Relaxed surfaces of WMgO4 (Pbcn)

Miller indices refer to the conventional cell with roughly a = 4.7 Å, b = 11.7 Å, c = 4.9 Å. A slab's termination, or an adsorbate's site, needn't be the most stable one. Unless it was free, the lattice is the bulk crystal's, which may come from another functional.

A (111) slab (16 Mg, 64 O and 16 W atoms), relaxed in r2SCAN:
96
Lattice="6.7466 0 0 3.2613 12.363 0 0 0 27.4399" pbc="T T F"
O 2.684 10.045 7.36
O 6.504 1.241 7.504
O 4.253 5.405 7.723
O 2.333 1.405 7.793
O 7.097 8.719 7.942
O 1.807 3.897 8.217
Mg 9.546 11.792 8.248
W 8.809 8.772 8.447
W 7.335 2.509 8.466
O 4.051 8.196 8.458
O 7.513 11.783 8.496
Mg 3.833 3.589 8.685
O 5.994 3.674 8.747
Mg 5.483 9.492 8.731
O 2.118 6.824 8.883
O 4.759 11.392 8.866
W 2.857 0.276 9.102
Mg 7.449 5.415 9.195
W 4.089 6.376 9.156
O 3.864 1.902 9.724
O 5.863 6.632 9.683
O 0.936 1.783 10.048
O 8.815 9.535 10.016
O 3.698 4.967 10.268
O 5.967 9.335 10.666
O 2.919 0.066 11.033
O 5.588 0.266 11.035
O 7.685 4.612 11.036
O 3.923 7.549 11.146
W 5.688 7.826 11.627
W 4.115 1.673 11.657
O 5.398 2.932 11.714
O 7.575 7.33 11.729
Mg 0.701 2.549 11.928
Mg 2.352 8.7 11.86
O 3.818 10.56 12.016
O 2.764 2.739 12.124
Mg 4.099 4.601 12.272
Mg 5.88 10.821 12.269
O 5.661 5.91 12.409
O 7.902 10.442 12.496
W 9.253 11.645 12.524
W 7.519 5.453 12.602
O 0.487 0.857 12.992
O 2.586 5.756 13.028
O 4.437 0.779 13.246
O 5.586 8.582 13.213
O 7.299 3.963 13.585
O 2.709 8.4 13.854
O 4.422 3.781 14.227
O 5.571 11.584 14.194
O 7.421 6.607 14.412
O 9.521 11.506 14.448
W 2.489 6.91 14.838
W 0.755 0.718 14.915
O 2.106 1.921 14.944
O 4.347 6.453 15.031
Mg 4.128 1.542 15.171
Mg 5.909 7.762 15.168
O 7.244 9.624 15.316
O 6.19 1.803 15.424
Mg 9.307 9.814 15.512
Mg 7.656 3.663 15.58
O 2.433 5.033 15.711
O 4.609 9.431 15.725
W 4.319 4.537 15.813
W 5.893 10.69 15.783
O 6.085 4.814 16.294
O 2.323 7.751 16.403
O 4.42 12.097 16.404
O 7.089 12.297 16.407
O 4.041 3.028 16.774
O 6.309 7.396 17.172
O 1.193 2.828 17.424
O 9.072 10.58 17.391
O 6.144 10.461 17.716
O 4.145 5.731 17.757
Mg 2.559 6.948 18.245
W 5.919 5.987 18.284
W 7.151 12.087 18.338
O 5.249 0.971 18.574
O 7.89 5.539 18.556
Mg 4.525 2.871 18.709
O 4.014 8.689 18.693
Mg 6.175 8.774 18.755
O 2.495 0.58 18.944
W 1.199 3.591 18.992
O 5.957 4.167 18.981
W 2.673 9.854 18.974
Mg 0.462 0.571 19.192
O 8.201 8.466 19.223
O 2.911 3.644 19.498
O 7.675 10.958 19.647
O 5.755 6.958 19.717
O 3.504 11.122 19.935
O 7.324 2.318 20.08

A (010) slab (4 Mg, 16 O and 4 W atoms), relaxed in r2SCAN:
24
Lattice="4.6907 0 0 0 4.849 0 0 0 25.1031" pbc="T T F"
O 1.119 2.763 7.388
O 3.572 4.51 7.388
Mg 2.345 1.212 7.925
W 0 3.637 8.458
O 1.038 0.273 8.985
O 3.653 2.151 8.985
O 1.058 2.711 10.158
O 3.632 4.563 10.158
W 0 1.212 10.623
Mg 2.345 3.637 11.456
O 1.086 0.419 11.794
O 3.605 2.006 11.794
O 1.26 2.843 13.309
O 3.431 4.43 13.309
Mg 0 1.212 13.647
W 2.345 3.637 14.48
O 1.287 0.286 14.945
O 3.404 2.138 14.945
O 1.308 2.698 16.118
O 3.383 4.576 16.118
W 2.345 1.212 16.645
Mg 0 3.637 17.178
O 1.226 0.339 17.715
O 3.464 2.086 17.715

A (110) slab (12 Mg, 48 O and 12 W atoms), relaxed in r2SCAN:
72
Lattice="4.849 0 0 0 12.7859 0 0 0 27.1048" pbc="T T F"
O 3.153 4.473 7.234
O 4.121 10.866 7.234
O 0.31 6.348 7.953
O 2.115 12.741 7.953
Mg 3.57 2.686 8.201
Mg 3.703 9.079 8.201
O 4.48 0.944 8.352
O 2.794 7.337 8.352
W 3.683 5.504 8.557
W 3.59 11.897 8.557
O 1.818 2.466 9.019
O 0.607 8.859 9.019
O 4.415 4.061 9.432
O 2.858 10.454 9.432
W 1.164 0.869 9.645
W 1.261 7.262 9.645
O 2.112 5.458 9.775
O 0.313 11.851 9.775
O 2.681 0.216 10.433
O 4.593 6.609 10.433
Mg 1.199 3.814 10.601
Mg 1.225 10.207 10.601
O 0.311 1.609 11.019
O 2.113 8.002 11.019
O 2.801 3.035 11.708
O 4.473 9.428 11.708
Mg 3.587 0.9 12.136
Mg 3.686 7.293 12.136
O 0.308 4.505 12.344
O 2.116 10.898 12.344
O 2.743 5.61 12.8
O 4.531 12.003 12.8
W 3.623 3.744 13.118
W 3.651 10.137 13.118
O 1.951 0.722 13.38
O 0.473 7.115 13.38
O 4.376 2.229 13.724
O 2.898 8.622 13.724
W 1.226 5.6 13.987
W 1.198 11.993 13.987
O 2.106 3.735 14.305
O 0.318 10.127 14.305
O 4.541 4.839 14.761
O 2.733 11.232 14.761
Mg 1.163 2.051 14.969
Mg 1.262 8.444 14.969
O 2.048 6.309 15.397
O 0.376 12.702 15.397
O 2.736 1.342 16.086
O 4.538 7.735 16.086
Mg 3.65 5.53 16.503
Mg 3.624 11.923 16.503
O 0.256 2.735 16.672
O 2.168 9.128 16.672
O 2.737 3.886 17.33
O 4.536 10.279 17.33
W 3.588 2.083 17.46
W 3.685 8.475 17.46
O 0.434 5.283 17.673
O 1.991 11.676 17.673
O 4.242 0.485 18.086
O 3.032 6.878 18.086
W 1.166 3.84 18.548
W 1.259 10.233 18.548
O 2.055 2.007 18.752
O 0.369 8.4 18.752
Mg 1.146 0.266 18.903
Mg 1.279 6.659 18.903
O 4.54 2.996 19.152
O 2.734 9.389 19.152
O 1.696 4.871 19.871
O 0.728 11.264 19.871

A (211) slab (20 Mg, 80 O and 20 W atoms), relaxed in r2SCAN:
120
Lattice="10.7729 0 0 -4.3652 12.0803 0 0 0 27.4761" pbc="T T F"
O 1.22 1.831 7.688
O 3.999 3.611 8.476
O 2.06 8.48 8.467
Mg 1.837 3.594 8.632
O 6.296 11.564 8.609
O 2.499 5.522 8.778
W 1.343 0.804 9.153
O 6.122 5.199 9.325
O 8.281 0.434 9.413
O -1.884 11.548 9.45
W 4.363 5.07 9.504
O 0.252 6.664 9.608
W 1.958 7.21 9.679
O 4.305 9.802 9.789
Mg 2.35 10.01 9.789
O 2.369 2.123 9.906
O 4.006 6.914 10.022
Mg 4.313 2.252 10.117
O 6.307 2.348 10.077
O 0.245 3.95 10.112
W 5.359 11.244 10.152
O -2.109 8.558 10.38
O 0.098 0.934 10.562
Mg 7.43 4.256 10.556
O 1.762 11.675 10.647
W 7.515 1.252 10.88
O -1.929 5.668 10.854
Mg 5.239 8.275 10.901
O 4.105 4.188 11.023
O 1.912 8.464 11.04
O 6.56 10.213 11.01
O 8.667 2.598 11.211
W -0.048 5.331 11.229
Mg -2.167 10.481 11.251
O 1.74 5.805 11.476
O 4.092 1.016 11.652
O 6.649 7.022 11.681
O 4.392 11.863 11.731
W -2.277 7.522 11.767
Mg -0.071 2.447 11.853
O -0.222 10.263 11.91
O -0.447 7.15 12.208
O 6.544 4.271 12.33
O 1.972 2.814 12.394
W 0.921 11.557 12.386
O 6.617 1.137 12.57
O 4.369 8.846 12.587
O 1.885 0.01 12.691
O -0.339 4.398 12.741
Mg 3.001 4.744 12.671
Mg 0.94 8.503 12.868
O -2.479 8.841 12.97
O 4.492 6.072 13.076
W 3.133 1.705 13.173
O 2.13 10.501 13.175
W 6.366 5.693 13.416
Mg 4.128 10.888 13.526
O -0.32 1.359 13.553
O 4.351 2.911 13.61
O 8.154 6.143 13.568
O 4.405 0.117 13.923
O 2.339 7.413 13.908
O 6.141 10.645 13.866
Mg 6.365 2.669 13.951
W 4.127 7.863 14.06
O 8.362 3.055 14.301
W -3.413 11.851 14.303
O 6 7.484 14.4
O 2.199 4.716 14.506
Mg -1.221 5.053 14.609
O 0.058 9.158 14.735
O 2.2 1.466 14.785
Mg 7.492 8.812 14.805
O 8.241 0.34 14.906
O 6.124 4.711 14.889
W 9.571 1.999 15.09
O 3.948 9.285 15.146
O -2.252 10.742 15.082
O 0.167 6.406 15.268
O -0.058 3.294 15.566
Mg -0.21 11.11 15.623
O 6.101 1.694 15.745
W 1.997 6.034 15.709
O -0.007 0.46 15.824
O 3.844 6.535 15.795
O -2.02 7.752 16
Mg 1.887 3.076 16.225
W -0.233 8.225 16.248
O 1.826 10.958 16.266
O 8.58 5.093 16.436
O 3.933 3.343 16.466
O 6.388 9.368 16.454
W 7.343 0.224 16.596
Mg 5.254 5.282 16.575
O 1.649 7.889 16.622
O 8.731 1.882 16.829
O 3.987 0.542 16.914
Mg 3.063 9.3 16.921
O 1.829 4.999 17.096
W 5.133 2.312 17.324
O -0.526 9.606 17.364
O 4.185 11.208 17.399
Mg 6.18 11.304 17.359
O 6.487 6.643 17.454
O -2.649 11.433 17.57
Mg 8.143 3.546 17.687
O 6.188 3.754 17.687
W -2.238 6.347 17.797
O -0.532 6.892 17.868
O 1.603 2.008 18.026
W 6.13 8.486 17.972
O 6.577 1.042 18.063
O 4.37 8.358 18.151
W 2.742 0.672 18.323
O -2.779 8.034 18.698
Mg -2.117 9.962 18.844
O 4.197 1.992 18.867
O 8.432 5.077 19.01
O 6.494 9.946 19
O -1.501 11.726 19.788

A (131) slab (16 Mg, 64 O and 16 W atoms), relaxed in r2SCAN:
96
Lattice="6.7466 0 0 3.0375 15.6133 0 0 0 26.0418" pbc="T T F"
O 4.313 11.778 7.151
O 7.334 3.598 7.997
O 2.886 5.816 8.014
O 5.503 5.813 8.204
O 4.434 3.344 8.422
Mg 2.499 3.95 8.592
O 8.758 12.673 8.709
W 3.881 12.037 8.773
O 7.011 14.618 8.837
W 5.932 4.183 8.894
O 6.136 0.715 8.977
O 3.902 14.08 9.018
W 3.863 6.633 9.279
W 8.751 14.662 9.285
O 3.38 10.45 9.41
Mg 7.403 11.565 9.472
O 5.13 7.97 9.59
O 5.553 12.113 9.672
Mg 7.138 7.492 9.871
Mg 5.403 15.035 9.888
O 2.517 7.639 9.979
O 7.409 9.652 9.997
O 7.124 5.483 10.091
O 4.153 5.359 10.479
O 6.153 3.299 10.619
O 2.141 3.486 10.555
O 3.905 1.298 10.745
Mg 3.813 9.126 10.879
O 1.27 0.882 11.007
Mg 5.964 1.339 11.129
O 8.7 14.694 11.062
O 3.61 12.36 11.423
O 7.357 11.847 11.532
W 2.556 2.014 11.616
O 5.761 14.085 11.601
O 5.395 10.257 11.748
W 7.314 4.552 11.758
W 7.219 9.724 11.801
W 5.356 12.325 11.816
O 7.054 7.957 11.975
O 2.35 9.841 12.239
O 1.894 5.632 12.363
Mg 8.747 13.119 12.368
Mg 3.916 5.263 12.464
O 4.136 7.651 12.454
O 3.721 3.281 12.732
O 5.989 5.288 12.661
O 0.959 3.041 12.795
O 5.564 1.327 13.247
O 2.801 1.087 13.31
O 3.571 14.693 13.381
O 5.424 12.331 13.588
Mg 5.645 14.719 13.578
Mg 7.56 6.862 13.674
O 7.667 14.35 13.679
O 7.21 10.141 13.802
O 2.506 12.025 14.067
W 4.204 7.656 14.225
W 2.341 10.257 14.241
O 4.166 9.725 14.294
W 8.992 15.429 14.283
W 3.967 2.354 14.426
O 3.799 5.896 14.44
O 2.203 8.135 14.51
O 5.95 7.622 14.619
Mg 7.305 3.029 14.912
O 5.253 3.486 15.034
O 7.606 5.288 14.98
Mg 5.747 10.855 15.163
O 2.618 3.07 15.297
O 0.37 1.069 15.423
O 4.382 0.882 15.486
O 5.407 14.622 15.563
O 2.151 10.329 16.045
O 9.182 14.499 15.951
O 7.044 12.342 16.063
Mg 4.158 4.946 16.154
Mg 9.168 12.49 16.17
O 4.008 7.868 16.37
O 4.43 12.011 16.451
Mg 2.157 8.416 16.57
O 6.18 9.532 16.632
W 7.555 5.319 16.756
W 5.698 13.348 16.763
O 5.659 5.901 17.024
W 0.59 0.185 17.148
O 7.133 3.653 17.065
O 2.55 5.363 17.205
O 7.548 7.308 17.333
W 5.679 7.944 17.269
Mg 4.024 0.418 17.45
O 2.089 1.024 17.62
O 4.057 14.168 17.838
O 5.935 0.77 18.045
O 6.674 14.165 18.028
O 5.247 8.203 18.891

A (021) slab (12 Mg, 48 O and 12 W atoms), relaxed in r2SCAN:
72
Lattice="4.6907 0 0 0 15.347 0 0 0 25.7417" pbc="T T F"
O 3.489 0.842 7.441
O 3.547 8.516 7.441
O 1.404 5.328 7.961
Mg 2.377 7.094 8.02
O 0.941 13.001 7.961
Mg 4.659 14.768 8.02
O 3.315 3.32 8.374
O 3.721 10.993 8.374
W 2.66 1.574 8.866
W 4.376 9.248 8.866
O 1.371 0.297 8.997
O 0.974 7.971 8.997
W 2.272 4.613 9.318
O 3.484 6.002 9.323
W 0.073 12.287 9.318
O 3.552 13.675 9.323
O 1.341 2.847 9.677
O 1.005 10.521 9.677
O 3.626 1.09 10.251
O 3.41 8.764 10.251
O 1.309 5.25 10.809
Mg 4.679 6.806 10.754
O 1.037 12.923 10.809
Mg 2.357 14.479 10.754
O 3.471 3.949 11.112
O 3.565 11.622 11.112
Mg 0.148 2.403 11.296
Mg 2.197 10.077 11.296
O 1.183 0.442 11.826
O 1.162 8.116 11.826
O 3.37 6.428 12.256
O 3.666 14.102 12.256
W 2.466 4.589 12.547
W 4.57 12.263 12.547
O 1.364 3.18 12.714
O 0.981 10.853 12.714
O 3.709 1.43 13.028
O 3.327 9.103 13.028
W 0.12 0.02 13.195
W 2.225 7.693 13.195
O 1.321 5.854 13.486
O 1.025 13.528 13.486
O 3.528 4.167 13.915
O 3.508 11.84 13.915
Mg 2.494 2.206 14.446
Mg 4.542 9.88 14.446
O 1.126 0.661 14.63
O 1.219 8.334 14.63
O 3.382 7.033 14.932
O 3.654 14.707 14.932
Mg 0.012 5.477 14.987
Mg 2.334 13.151 14.987
O 1.28 3.519 15.491
O 1.065 11.192 15.491
O 3.686 1.762 16.065
O 3.35 9.436 16.065
O 1.206 6.281 16.419
W 2.418 7.669 16.424
O 1.139 13.954 16.419
W 4.618 15.343 16.424
O 3.716 4.312 16.744
O 3.32 11.985 16.744
W 0.315 3.035 16.876
W 2.03 10.708 16.876
O 0.969 1.289 17.368
O 1.376 8.963 17.368
Mg 2.313 5.188 17.721
Mg 0.032 12.862 17.721
O 3.287 6.955 17.78
O 3.75 14.629 17.78
O 1.144 3.767 18.301
O 1.201 11.441 18.301

A (201) slab (20 Mg, 80 O and 20 W atoms), relaxed in r2SCAN:
120
Lattice="10.7729 0 0 0 11.8944 0 0 0 26.878" pbc="T T F"
O 7.794 9.782 7.592
O 2.011 2.887 7.707
O 6.439 0.374 8.19
O 0.652 5.453 8.292
O 3.746 5.048 8.518
Mg 2.792 1.408 8.709
W 2.083 4.4 8.653
O 10.574 8.215 8.674
Mg 8.392 8.194 8.839
W 7.878 11.019 8.876
O 9.068 0.444 8.959
O 4.551 2.336 9.079
O 3.902 11.606 9.062
O 8.863 3.487 9.439
O 8.981 6.376 9.374
W 5.596 0.973 9.721
Mg 5.062 4.248 9.77
W 0.171 6.854 9.808
O 8.849 9.84 9.89
O 1.963 6.802 9.996
O 2.037 9.718 10.086
O 1.855 0.599 10.233
Mg 0.021 9.711 10.184
O 1.958 3.794 10.289
O 6.74 5.229 10.327
O 6.734 8.046 10.26
O 6.601 11.097 10.291
O 6.849 1.966 10.428
W 8.608 4.809 10.543
Mg 8.861 1.758 10.566
W 3.245 10.909 10.686
Mg 3.257 7.899 10.944
O 10.478 5.269 10.96
O 10.597 7.944 11.238
O 4.43 9.633 11.168
O 4.545 0.58 11.295
O 10.674 2.22 11.328
O 4.603 6.444 11.372
O 10.619 11.255 11.438
O 4.459 3.706 11.588
W 6.469 6.925 11.616
W 1.064 0.997 11.922
Mg 6.464 9.92 11.869
Mg 0.962 4.058 12.023
O 8.214 6.528 12.032
O 8.439 3.871 12.063
O 8.446 0.53 12.287
O 2.402 11.263 12.346
O 8.498 9.616 12.465
O 2.273 2.13 12.574
O 2.428 5.353 12.694
O 2.337 8.195 12.69
Mg 4.282 1.866 12.882
W 4.289 4.917 12.902
O 6.146 8.14 12.923
Mg 9.577 7.712 12.996
O 6.094 5.368 13.104
W 9.669 10.82 13.059
O 6.287 2.201 13.212
O 6.215 11.307 13.328
O 0.193 0.587 13.55
O 0.121 9.693 13.666
W 7.512 1.074 13.819
O 0.314 6.527 13.774
Mg 7.603 4.182 13.882
O 0.261 3.755 13.955
W 2.118 6.977 13.976
Mg 2.126 10.028 13.996
O 4.071 3.699 14.188
O 3.98 6.542 14.184
O 4.135 9.765 14.304
O 8.683 2.279 14.413
O 4.006 0.631 14.532
O 8.735 11.365 14.591
O 8.967 5.366 14.846
O 8.742 8.024 14.815
Mg 5.446 7.836 14.855
Mg 10.716 1.975 15.009
W 5.344 10.897 14.955
W 10.712 4.969 15.262
O 1.949 8.188 15.289
O 6.561 0.64 15.44
O 1.804 5.451 15.506
O 6.506 9.675 15.55
O 6.584 3.95 15.64
O 1.863 11.314 15.583
O 1.978 2.261 15.71
Mg 3.151 3.995 15.934
O 6.703 6.626 15.918
W 3.162 0.986 16.192
W 8.573 7.086 16.335
Mg 8.32 10.136 16.312
O 10.332 9.929 16.45
O 10.58 0.797 16.587
O 10.447 3.849 16.618
O 10.441 6.665 16.551
O 4.449 8.1 16.589
O 4.553 11.295 16.645
Mg 6.386 2.184 16.694
O 4.37 2.176 16.792
O 4.445 5.092 16.882
O 8.332 2.054 16.988
W 6.236 5.04 17.07
Mg 1.346 7.646 17.108
W 0.811 10.922 17.157
O 8.317 8.407 17.439
O 8.2 5.518 17.504
O 2.506 0.289 17.816
O 1.856 9.558 17.799
O 8.113 11.45 17.919
W 9.303 0.875 18.002
Mg 8.788 3.7 18.039
O 6.606 3.679 18.204
W 4.325 7.494 18.225
Mg 3.616 10.487 18.169
O 2.662 6.847 18.36
O 5.756 6.442 18.586
O 10.742 11.521 18.688
O 4.396 9.007 19.171
O 9.387 2.112 19.286

A (101) slab (16 Mg, 64 O and 16 W atoms), relaxed in r2SCAN:
96
Lattice="6.7466 0 0 0 11.8944 0 0 0 29.1918" pbc="T T F"
O 5.906 8.047 7.537
O 3.516 9.634 8.293
O 3.827 6.578 8.451
O 3.89 0.283 8.584
O 1.297 0.412 8.578
W 5.534 6.935 8.847
Mg 2.286 7.833 8.834
Mg 5.566 9.762 8.773
O 0.952 9.598 8.865
O 1.176 3.563 9.018
O 0.751 6.456 8.981
W 2.262 10.85 8.963
O 5.633 5.111 9.799
O 5.717 2.085 9.855
Mg 1.018 1.777 10.08
W 4.412 0.96 10.179
W 0.811 4.813 10.168
O 5.435 8.139 10.154
O 5.549 11.154 10.244
O 3.064 2.169 10.426
Mg 4.104 4.035 10.517
O 2.577 5.323 10.65
O 2.686 11.086 10.677
O 2.633 8.124 10.821
O 0.544 3.784 11.615
O 0.62 6.518 11.771
O 0.597 0.561 11.858
O 0.41 9.642 11.906
O 4.622 0.611 12.082
W 2.395 6.901 12.113
Mg 5.829 7.815 12.145
W 5.832 10.824 12.139
Mg 2.456 9.841 12.248
O 4.502 3.695 12.439
O 4.293 6.487 12.361
O 4.523 9.653 12.386
O 2.298 2.187 13.425
O 2.407 5.276 13.427
O 2.286 8.078 13.461
W 0.993 1.004 13.621
Mg 4.359 1.874 13.678
Mg 0.82 4.018 13.656
W 4.264 4.923 13.729
O 2.21 11.252 13.667
O 6.401 2.183 13.916
O 6.215 11.315 13.894
O 6.078 5.37 14.054
O 6.142 8.155 14.136
O 4.089 3.739 15.056
O 4.153 6.524 15.138
O 4.017 0.58 15.297
O 3.831 9.711 15.276
O 1.275 0.643 15.525
W 5.968 6.972 15.462
Mg 2.665 7.876 15.535
Mg 5.873 10.02 15.514
W 2.492 10.89 15.571
O 1.199 3.816 15.73
O 1.078 6.618 15.765
O 1.187 9.707 15.767
O 5.709 2.241 16.805
O 5.938 5.408 16.831
O 5.73 8.2 16.753
Mg 1.03 2.053 16.944
Mg 4.403 4.08 17.047
W 4.4 1.07 17.053
W 1.091 4.994 17.079
O 5.61 11.284 17.11
O 3.076 2.252 17.286
O 2.888 11.333 17.334
O 2.865 5.376 17.421
O 2.941 8.11 17.577
O 0.852 3.77 18.371
O 0.799 0.808 18.515
O 0.908 6.571 18.541
Mg 6.128 7.86 18.675
O 0.421 9.725 18.766
O 4.683 0.74 18.948
O 4.797 3.756 19.038
W 2.674 7.081 19.024
W 5.82 10.934 19.013
Mg 2.467 10.117 19.112
O 4.515 9.81 19.336
O 4.599 6.783 19.393
W 1.223 1.045 20.229
O 2.734 5.439 20.211
O 2.31 8.332 20.174
O 2.533 2.296 20.327
W 4.698 4.96 20.345
Mg 4.666 2.132 20.418
Mg 1.199 4.062 20.357
O 2.188 11.482 20.614
O 6.341 11.611 20.608
O 6.404 5.316 20.74
O 6.716 2.261 20.899
O 4.326 3.848 21.655

A (100) slab (12 Mg, 48 O and 12 W atoms), relaxed in r2SCAN:
72
Lattice="4.849 0 0 0 11.8944 0 0 0 28.6354" pbc="T T F"
O 4.443 0.467 7.199
O 2.019 11.427 7.199
O 1.614 2.49 7.37
O 4.038 9.404 7.37
W 1.08 0.996 8.172
W 3.504 10.898 8.172
Mg 1.205 3.731 8.879
Mg 3.63 8.164 8.879
O 2.569 0.592 9.329
O 0.145 11.302 9.329
O 0.312 2.089 9.503
O 2.736 9.805 9.503
O 0.365 5.339 9.711
O 2.789 6.555 9.711
O 2.961 3.709 9.754
O 0.537 8.186 9.754
Mg 3.594 1.664 10.619
Mg 1.169 10.231 10.619
W 3.726 4.909 10.842
W 1.302 6.986 10.842
O 2.177 5.329 11.841
O 4.602 6.565 11.841
O 4.548 3.819 11.947
O 2.124 8.075 11.947
O 2.089 2.201 12.021
O 4.513 9.693 12.021
O 4.609 0.583 12.057
O 2.185 11.312 12.057
W 1.289 1.028 13.097
W 3.713 10.866 13.097
Mg 1.309 4.041 13.212
Mg 3.733 7.854 13.212
O 2.804 0.593 14.164
O 0.514 2.215 14.196
O 2.938 9.679 14.196
O 0.379 11.301 14.164
O 2.938 3.732 14.439
O 0.514 8.162 14.439
O 0.379 5.354 14.471
O 2.804 6.541 14.471
Mg 3.733 1.906 15.423
Mg 1.309 9.988 15.423
W 3.713 4.919 15.538
W 1.289 6.976 15.538
O 4.513 3.746 16.614
O 2.185 5.365 16.579
O 4.609 6.53 16.579
O 2.089 8.149 16.614
O 2.124 2.128 16.689
O 4.548 9.766 16.689
O 4.602 0.618 16.795
O 2.177 11.276 16.795
W 1.302 1.039 17.794
W 3.726 10.856 17.794
Mg 1.169 4.283 18.016
Mg 3.594 7.611 18.016
O 2.789 0.608 18.925
O 0.537 2.239 18.881
O 2.961 9.656 18.881
O 0.365 11.287 18.925
O 2.736 3.858 19.133
O 0.312 8.037 19.133
O 0.145 5.355 19.307
O 2.569 6.539 19.307
Mg 3.63 2.217 19.756
Mg 1.205 9.678 19.756
W 3.504 4.951 20.463
W 1.08 6.943 20.463
O 4.038 3.457 21.266
O 1.614 8.438 21.266
O 2.019 5.48 21.436
O 4.443 6.415 21.436
